Relaxed structures: Fm-3m MgS(100) on Fd-3m La2Hf2O7(110)

6 cells of MgS(100) on 1 of La2Hf2O7(110), with [011] along [1-10]; the film is strained by +3.6% and −2.3% in the plane and −0.2% along its normal. The learned potential PET-MAD placed the film on the substrate, for up to three pairs of terminations. DFT then relaxed up to 6 Å on each side of the interface, with the rest of the substrate held and the rest of the film rigid, and the same atoms of each slab alone.

The interface (20 Hf, 20 La, 42 Mg, 70 O and 42 S atoms), relaxed in r2SCAN+rVV10:
194
Lattice="7.5917 0 0 0 10.7363 0 0 0 50.4" pbc="T T F"
O 1.687 8.109 6.792
O 5.905 8.106 6.797
La 3.79 9.571 7.002
Hf 7.59 9.229 7.136
O 1.476 0.012 7.353
O 6.118 0.011 7.351
O 3.797 0.723 8.63
La 1.924 6.697 8.764
La 5.668 6.697 8.763
O 3.793 8.301 8.819
O 0 2.124 8.884
O 3.796 5.185 8.873
O 0.001 5.505 8.901
O 0.002 8.545 8.948
Hf 1.805 1.203 8.954
Hf 5.788 1.2 8.954
O 2.256 2.701 10.319
O 5.335 2.703 10.316
O 1.581 10.7 10.455
O 6.01 10.699 10.458
La 7.59 4.045 10.619
Hf 3.795 4.097 10.644
Hf 0 9.323 10.846
La 3.795 9.255 10.86
O 2.236 5.364 11.141
O 5.355 5.362 11.143
O 1.579 8.074 11.132
O 6.014 8.072 11.129
O 3.796 0 12.665
La 1.898 1.342 12.665
La 5.694 1.342 12.665
O 0 2.684 12.665
O 3.796 3.165 12.665
O 0 5.849 12.665
Hf 1.898 6.71 12.665
Hf 5.694 6.71 12.665
O 3.796 7.572 12.665
O 0 10.256 12.665
O 2.238 5.368 14.223
O 5.354 5.368 14.223
O 1.558 8.052 14.223
O 6.034 8.052 14.223
La 0 4.026 14.563
Hf 3.796 4.026 14.563
Hf 0 9.394 14.563
La 3.796 9.394 14.563
O 1.558 0 14.903
O 6.034 0 14.903
O 2.238 2.684 14.903
O 5.354 2.684 14.903
O 3.796 0.481 16.461
Hf 1.898 1.342 16.461
Hf 5.694 1.342 16.461
O 0 2.203 16.461
O 3.796 4.887 16.461
O 0 5.368 16.461
La 1.898 6.71 16.461
La 5.694 6.71 16.461
O 3.796 8.052 16.461
O 0 8.533 16.461
O 1.558 0 18.019
O 6.034 0 18.019
O 2.238 2.684 18.019
O 5.354 2.684 18.019
La 0 4.026 18.359
Hf 3.796 4.026 18.359
Hf 0 9.394 18.359
La 3.796 9.394 18.359
O 2.238 5.368 18.699
O 5.354 5.368 18.699
O 1.558 8.052 18.699
O 6.034 8.052 18.699
O 3.795 0.032 20.243
La 1.922 1.418 20.243
La 5.67 1.417 20.242
O -0.001 5.863 20.218
O 3.795 7.563 20.241
O 0 2.714 20.293
O 3.795 3.179 20.288
Hf 1.885 6.668 20.251
Hf 5.705 6.668 20.251
O -0.001 10.288 20.261
O 2.221 5.348 21.793
O 5.368 5.349 21.794
O 1.561 8.053 21.781
O 6.029 8.054 21.78
La 3.794 9.243 22.017
Hf 7.591 9.321 22.081
La 7.59 4.042 22.318
Hf 3.795 4.12 22.305
O 1.573 10.708 22.518
O 6.017 10.709 22.518
O 2.251 2.715 22.607
O 5.338 2.716 22.608
Hf 1.816 1.261 23.959
Hf 5.773 1.262 23.959
O 7.59 2.133 24.019
O 7.589 5.483 24.034
O 3.794 8.13 23.973
O 7.59 8.617 24.006
O 3.794 0.72 24.149
O 3.794 5.13 24.065
La 1.921 6.668 24.183
La 5.668 6.667 24.183
O 1.525 0.18 25.735
O 6.062 0.18 25.735
La 3.794 9.624 25.722
Hf 7.589 9.364 25.846
O 1.696 8.168 26.112
O 5.89 8.169 26.112
S 3.792 2.408 27.834
Mg 1.793 0.723 27.921
Mg 5.792 0.723 27.922
S 3.792 5.967 27.929
S 7.588 2.494 28.008
S 7.588 5.937 28.036
Mg 1.876 7.713 28.067
Mg 5.709 7.713 28.066
Mg 1.909 4.21 28.222
Mg 5.675 4.209 28.222
S 7.589 9.634 28.346
S 3.792 9.643 28.385
Mg 3.791 2.377 30.647
S 1.887 0.667 30.697
S 5.696 0.667 30.697
Mg 7.588 2.406 30.655
S 1.921 4.205 30.703
S 5.662 4.205 30.703
Mg 3.792 6.024 30.655
Mg 7.587 6.007 30.65
S 1.892 7.772 30.692
S 5.691 7.772 30.692
Mg 3.791 9.607 30.808
Mg 7.587 9.598 30.803
Mg 1.893 0.637 33.294
Mg 5.689 0.637 33.294
S 3.791 2.426 33.294
S 7.587 2.426 33.294
Mg 1.893 4.216 33.294
Mg 5.689 4.216 33.294
S 3.791 6.005 33.294
S 7.587 6.005 33.294
Mg 1.893 7.795 33.294
Mg 5.689 7.795 33.294
S 3.791 9.584 33.294
S 7.587 9.584 33.294
S 1.893 0.637 35.878
S 5.689 0.637 35.878
Mg 3.791 2.426 35.878
Mg 7.587 2.426 35.878
S 1.893 4.216 35.878
S 5.689 4.216 35.878
Mg 3.791 6.005 35.878
Mg 7.587 6.005 35.878
S 1.893 7.795 35.878
S 5.689 7.795 35.878
Mg 3.791 9.584 35.878
Mg 7.587 9.584 35.878
Mg 1.893 0.637 38.462
Mg 5.689 0.637 38.462
S 3.791 2.426 38.462
S 7.587 2.426 38.462
Mg 1.893 4.216 38.462
Mg 5.689 4.216 38.462
S 3.791 6.005 38.462
S 7.587 6.005 38.462
Mg 1.893 7.795 38.462
Mg 5.689 7.795 38.462
S 3.791 9.584 38.462
S 7.587 9.584 38.462
S 1.892 0.634 41.014
S 5.688 0.634 41.014
S 1.892 4.213 41.014
S 5.688 4.213 41.014
S 1.892 7.791 41.014
S 5.688 7.791 41.014
Mg 3.792 2.425 41.092
Mg 7.587 2.425 41.092
Mg 3.792 6.004 41.092
Mg 7.587 6.004 41.092
Mg 3.792 9.583 41.092
Mg 7.587 9.583 41.092
Mg 1.891 0.636 43.512
Mg 5.687 0.636 43.512
Mg 1.891 4.215 43.512
Mg 5.687 4.215 43.512
Mg 1.891 7.793 43.512
Mg 5.687 7.793 43.512
S 3.79 2.423 43.693
S 7.586 2.423 43.693
S 3.79 6.002 43.693
S 7.586 6.002 43.693
S 3.79 9.581 43.693
S 7.586 9.581 43.693

The strained slab of Fm-3m MgS(100) alone (42 Mg and 42 S atoms), relaxed in r2SCAN+rVV10:
84
Lattice="7.5917 0 0 0 10.7363 0 0 0 28.8" pbc="T T F"
S 3.777 2.407 6.569
S 7.573 2.407 6.569
S 3.777 5.986 6.569
S 7.573 5.986 6.569
S 3.777 9.564 6.569
S 7.573 9.564 6.569
Mg 1.879 0.618 6.754
Mg 5.675 0.618 6.754
Mg 1.879 4.197 6.754
Mg 5.675 4.197 6.754
Mg 1.879 7.776 6.754
Mg 5.675 7.776 6.754
S 1.881 0.619 9.249
S 5.676 0.619 9.249
Mg 3.778 2.409 9.186
Mg 7.574 2.409 9.186
S 1.881 4.198 9.249
S 5.676 4.198 9.249
Mg 3.778 5.988 9.186
Mg 7.574 5.988 9.186
S 1.881 7.777 9.249
S 5.676 7.777 9.249
Mg 3.778 9.566 9.186
Mg 7.574 9.566 9.186
Mg 1.882 0.623 11.816
Mg 5.678 0.623 11.816
S 3.78 2.412 11.816
S 7.575 2.412 11.816
Mg 1.882 4.202 11.816
Mg 5.678 4.202 11.816
S 3.78 5.991 11.816
S 7.575 5.991 11.816
Mg 1.882 7.78 11.816
Mg 5.678 7.78 11.816
S 3.78 9.57 11.816
S 7.575 9.57 11.816
S 1.882 0.623 14.4
S 5.678 0.623 14.4
Mg 3.78 2.412 14.4
Mg 7.575 2.412 14.4
S 1.882 4.202 14.4
S 5.678 4.202 14.4
Mg 3.78 5.991 14.4
Mg 7.575 5.991 14.4
S 1.882 7.78 14.4
S 5.678 7.78 14.4
Mg 3.78 9.57 14.4
Mg 7.575 9.57 14.4
Mg 1.882 0.623 16.984
Mg 5.678 0.623 16.984
S 3.78 2.412 16.984
S 7.575 2.412 16.984
Mg 1.882 4.202 16.984
Mg 5.678 4.202 16.984
S 3.78 5.991 16.984
S 7.575 5.991 16.984
Mg 1.882 7.78 16.984
Mg 5.678 7.78 16.984
S 3.78 9.57 16.984
S 7.575 9.57 16.984
S 1.881 0.62 19.536
S 5.677 0.62 19.536
S 1.881 4.199 19.536
S 5.677 4.199 19.536
S 1.881 7.777 19.536
S 5.677 7.777 19.536
Mg 3.78 2.411 19.614
Mg 7.576 2.411 19.614
Mg 3.78 5.99 19.614
Mg 7.576 5.99 19.614
Mg 3.78 9.569 19.614
Mg 7.576 9.569 19.614
Mg 1.879 0.622 22.034
Mg 5.675 0.622 22.034
Mg 1.879 4.2 22.034
Mg 5.675 4.2 22.034
Mg 1.879 7.779 22.034
Mg 5.675 7.779 22.034
S 3.779 2.409 22.215
S 7.574 2.409 22.215
S 3.779 5.988 22.215
S 7.574 5.988 22.215
S 3.779 9.566 22.215
S 7.574 9.566 22.215
